Relaxed structures: Fm-3m CaF2(111) on I4/mmm Sr2TiO4(001)

6 cells of CaF2(111) on 5 of Sr2TiO4(001), with [10-1] along [010]; the film is strained by +1.1% and −2.7% in the plane and +0.9% along its normal. The learned potential PET-MAD placed the film on the substrate, for up to three pairs of terminations. DFT then relaxed up to 6 Å on each side of the interface, with the rest of the substrate held and the rest of the film rigid, and the same atoms of each slab alone.

The interface (36 Ca, 72 F, 60 O, 30 Sr and 15 Ti atoms), relaxed in r2SCAN+rVV10:
213
Lattice="3.8813 0 0 0 19.4065 0 0 0 50.4" pbc="T T F"
O 3.874 -0.001 7.02
O 3.874 3.88 7.02
O 3.874 7.762 7.02
O 3.874 11.643 7.02
O 3.874 15.524 7.02
Sr 1.946 1.946 7.186
Sr 1.946 5.828 7.186
Sr 1.946 9.709 7.186
Sr 1.946 13.59 7.186
Sr 1.946 17.472 7.186
Ti 0.002 0.004 8.96
O 1.937 0.001 8.974
O 3.878 1.942 8.972
Ti 0.002 3.885 8.96
O 1.937 3.882 8.974
O 3.878 5.823 8.972
Ti 0.002 7.767 8.96
O 1.937 7.764 8.974
O 3.878 9.704 8.972
Ti 0.002 11.648 8.96
O 1.937 11.645 8.974
O 3.878 13.585 8.972
Ti 0.002 15.529 8.96
O 1.937 15.526 8.974
O 3.878 17.467 8.972
Sr 1.942 1.944 10.819
Sr 1.942 5.825 10.819
Sr 1.942 9.706 10.819
Sr 1.942 13.588 10.819
Sr 1.942 17.469 10.819
O 3.876 0.001 10.973
O 3.876 3.882 10.973
O 3.876 7.764 10.973
O 3.876 11.645 10.973
O 3.876 15.526 10.973
O 1.941 1.941 13.286
O 1.941 5.822 13.286
O 1.941 9.703 13.286
O 1.941 13.585 13.286
O 1.941 17.466 13.286
Sr 0 0 13.445
Sr 0 3.881 13.445
Sr 0 7.763 13.445
Sr 0 11.644 13.445
Sr 0 15.525 13.445
O 1.941 0 15.276
O 0 1.941 15.276
Ti 1.941 1.941 15.276
O 1.941 3.881 15.276
O 0 5.822 15.276
Ti 1.941 5.822 15.276
O 1.941 7.763 15.276
O 0 9.703 15.276
Ti 1.941 9.703 15.276
O 1.941 11.644 15.276
O 0 13.585 15.276
Ti 1.941 13.585 15.276
O 1.941 15.525 15.276
O 0 17.466 15.276
Ti 1.941 17.466 15.276
Sr 0 0 17.107
Sr 0 3.881 17.107
Sr 0 7.763 17.107
Sr 0 11.644 17.107
Sr 0 15.525 17.107
O 1.941 1.941 17.265
O 1.941 5.822 17.265
O 1.941 9.703 17.265
O 1.941 13.585 17.265
O 1.941 17.466 17.265
O 0.039 3.873 19.548
O 3.817 -0.001 19.608
O 3.844 7.763 19.577
O 3.867 11.611 19.561
O 0.035 15.553 19.57
Sr 1.929 1.946 19.721
Sr 1.939 5.802 19.706
Sr 1.928 9.727 19.718
Sr 1.938 13.603 19.727
Sr 1.928 17.437 19.739
O 1.969 3.878 21.528
O 3.876 5.82 21.505
Ti 3.867 7.753 21.541
O 1.928 11.634 21.547
O 1.883 0.005 21.601
Ti 3.85 0.013 21.584
O 3.867 1.949 21.555
Ti 0.002 3.887 21.56
O 1.909 7.761 21.567
O 3.869 9.676 21.575
Ti 3.873 11.639 21.573
O 3.88 13.573 21.557
O 1.966 15.526 21.559
Ti 3.868 15.522 21.615
O 3.866 17.488 21.631
Sr 1.962 1.987 23.327
Sr 1.875 5.829 23.286
Sr 2.033 9.665 23.332
Sr 1.854 13.53 23.367
Sr 1.921 17.512 23.376
O 0.129 3.928 23.497
O 3.85 11.605 23.496
O 0.123 15.496 23.504
O 3.701 0.107 23.614
O 3.778 7.662 23.584
F 2.882 2.558 25.643
F 1.299 5.989 25.671
F 2.95 9.484 25.715
F 1.369 18.528 25.662
F 1.278 12.651 25.817
F 2.985 15.647 26.041
Ca 3.25 0.378 26.252
Ca 3.235 7.175 26.268
Ca 1.021 3.762 26.398
Ca 1.064 10.446 26.627
Ca 3.151 13.562 26.78
Ca 1.1 16.641 26.792
F 1.107 1.509 27.163
F 3.091 4.886 27.18
F 1.151 8.231 27.206
F 3.064 11.424 27.457
F 3.143 17.813 27.451
F 1.158 14.528 27.57
F 1.137 3.824 28.743
F 3.103 7.098 28.754
F 3.085 0.634 28.86
F 1.13 10.322 28.92
F 1.165 16.787 29.035
F 3.099 13.544 29.061
Ca 1.146 1.681 29.594
Ca 3.08 4.913 29.575
Ca 1.154 8.115 29.621
Ca 3.094 17.92 29.745
Ca 3.078 11.359 29.775
Ca 1.159 14.625 29.826
F 3.084 2.783 30.443
F 1.145 5.968 30.421
F 3.085 9.175 30.48
F 1.145 12.42 30.544
F 3.098 15.71 30.547
F 1.149 18.967 30.509
F 1.146 1.72 32.061
F 3.087 4.955 32.061
F 1.146 8.189 32.061
F 3.087 11.424 32.061
F 1.146 14.658 32.061
F 3.087 17.892 32.061
Ca 3.087 2.783 32.861
Ca 1.146 6.017 32.861
Ca 3.087 9.252 32.861
Ca 1.146 12.486 32.861
Ca 3.087 15.72 32.861
Ca 1.146 18.955 32.861
F 3.087 0.611 33.661
F 1.146 3.845 33.661
F 3.087 7.08 33.661
F 1.146 10.314 33.661
F 3.087 13.548 33.661
F 1.146 16.783 33.661
F 3.087 2.799 35.223
F 1.146 6.033 35.223
F 3.087 9.267 35.223
F 1.146 12.502 35.223
F 3.087 15.736 35.223
F 1.146 18.971 35.223
Ca 3.087 0.626 36.024
Ca 1.146 3.861 36.024
Ca 3.087 7.095 36.024
Ca 1.146 10.33 36.024
Ca 3.087 13.564 36.024
Ca 1.146 16.799 36.024
F 1.146 1.689 36.823
F 3.087 4.923 36.823
F 1.146 8.158 36.823
F 3.087 11.392 36.823
F 1.146 14.627 36.823
F 3.087 17.861 36.823
F 3.087 0.665 38.388
F 1.147 3.9 38.388
F 3.087 7.134 38.388
F 1.147 10.368 38.388
F 3.087 13.603 38.388
F 1.147 16.837 38.388
Ca 1.143 1.732 39.193
Ca 3.084 4.967 39.193
Ca 1.143 8.201 39.193
Ca 3.084 11.436 39.193
Ca 1.143 14.67 39.193
Ca 3.084 17.904 39.193
F 3.088 2.798 39.991
F 1.147 6.033 39.991
F 3.088 9.267 39.991
F 1.147 12.501 39.991
F 3.088 15.736 39.991
F 1.147 18.97 39.991
F 1.152 1.77 41.531
F 3.093 5.004 41.531
F 1.152 8.239 41.531
F 3.093 11.473 41.531
F 1.152 14.707 41.531
F 3.093 17.942 41.531
Ca 3.091 2.833 42.337
Ca 1.151 6.068 42.337
Ca 3.091 9.302 42.337
Ca 1.151 12.537 42.337
Ca 3.091 15.771 42.337
Ca 1.151 19.006 42.337
F 3.093 0.679 43.163
F 1.153 3.914 43.163
F 3.093 7.148 43.163
F 1.153 10.382 43.163
F 3.093 13.617 43.163
F 1.153 16.851 43.163

The strained slab of Fm-3m CaF2(111) alone (36 Ca and 72 F atoms), relaxed in r2SCAN+rVV10:
108
Lattice="3.8813 0 0 0 19.4065 0 0 0 30.72" pbc="T T F"
F 3.005 2.702 6.666
F 1.064 5.937 6.665
F 3.005 9.171 6.665
F 1.063 12.405 6.665
F 3.004 15.64 6.664
F 1.064 18.875 6.665
Ca 3.004 0.547 7.478
Ca 1.063 3.781 7.478
Ca 3.004 7.015 7.478
Ca 1.063 10.25 7.477
Ca 3.003 13.484 7.477
Ca 1.063 16.719 7.477
F 1.063 1.612 8.28
F 3.004 4.847 8.28
F 1.064 8.081 8.28
F 3.004 11.316 8.279
F 1.063 14.55 8.279
F 3.004 17.784 8.279
F 3.003 0.582 9.82
F 1.063 3.817 9.82
F 3.004 7.051 9.82
F 1.062 10.286 9.82
F 3.003 13.52 9.819
F 1.063 16.754 9.82
Ca 1.062 1.65 10.622
Ca 3.003 4.885 10.622
Ca 1.062 8.119 10.622
Ca 3.003 11.354 10.621
Ca 1.062 14.588 10.621
Ca 3.003 17.822 10.622
F 3.003 2.718 11.419
F 1.062 5.953 11.419
F 3.003 9.188 11.419
F 1.062 12.422 11.419
F 3.003 15.656 11.419
F 1.062 18.891 11.419
F 1.061 1.691 12.979
F 3.002 4.926 12.979
F 1.061 8.16 12.979
F 3.002 11.395 12.979
F 1.061 14.629 12.979
F 3.002 17.863 12.979
Ca 3.001 2.753 13.779
Ca 1.061 5.988 13.779
Ca 3.001 9.222 13.779
Ca 1.061 12.457 13.779
Ca 3.001 15.691 13.779
Ca 1.061 18.926 13.779
F 3.002 0.582 14.579
F 1.061 3.816 14.579
F 3.002 7.05 14.579
F 1.061 10.285 14.579
F 3.002 13.519 14.579
F 1.061 16.754 14.579
F 3.002 2.769 16.141
F 1.061 6.004 16.141
F 3.002 9.238 16.141
F 1.061 12.473 16.141
F 3.002 15.707 16.141
F 1.061 18.942 16.141
Ca 3.001 0.597 16.942
Ca 1.061 3.832 16.942
Ca 3.001 7.066 16.942
Ca 1.061 10.3 16.942
Ca 3.001 13.535 16.942
Ca 1.061 16.769 16.942
F 1.061 1.66 17.741
F 3.002 4.894 17.741
F 1.061 8.129 17.741
F 3.002 11.363 17.741
F 1.061 14.597 17.741
F 3.002 17.832 17.741
F 3.002 0.636 19.306
F 1.062 3.87 19.306
F 3.002 7.105 19.306
F 1.062 10.339 19.306
F 3.002 13.574 19.306
F 1.062 16.808 19.306
Ca 1.058 1.703 20.111
Ca 2.999 4.938 20.111
Ca 1.058 8.172 20.111
Ca 2.999 11.406 20.111
Ca 1.058 14.641 20.111
Ca 2.999 17.875 20.111
F 3.002 2.769 20.909
F 1.062 6.003 20.909
F 3.002 9.238 20.909
F 1.062 12.472 20.909
F 3.002 15.707 20.909
F 1.062 18.941 20.909
F 1.067 1.74 22.449
F 3.007 4.975 22.449
F 1.067 8.209 22.449
F 3.007 11.444 22.449
F 1.067 14.678 22.449
F 3.007 17.913 22.449
Ca 3.006 2.804 23.255
Ca 1.065 6.039 23.255
Ca 3.006 9.273 23.255
Ca 1.065 12.508 23.255
Ca 3.006 15.742 23.255
Ca 1.065 18.976 23.255
F 3.008 0.65 24.081
F 1.067 3.884 24.081
F 3.008 7.119 24.081
F 1.067 10.353 24.081
F 3.008 13.588 24.081
F 1.067 16.822 24.081
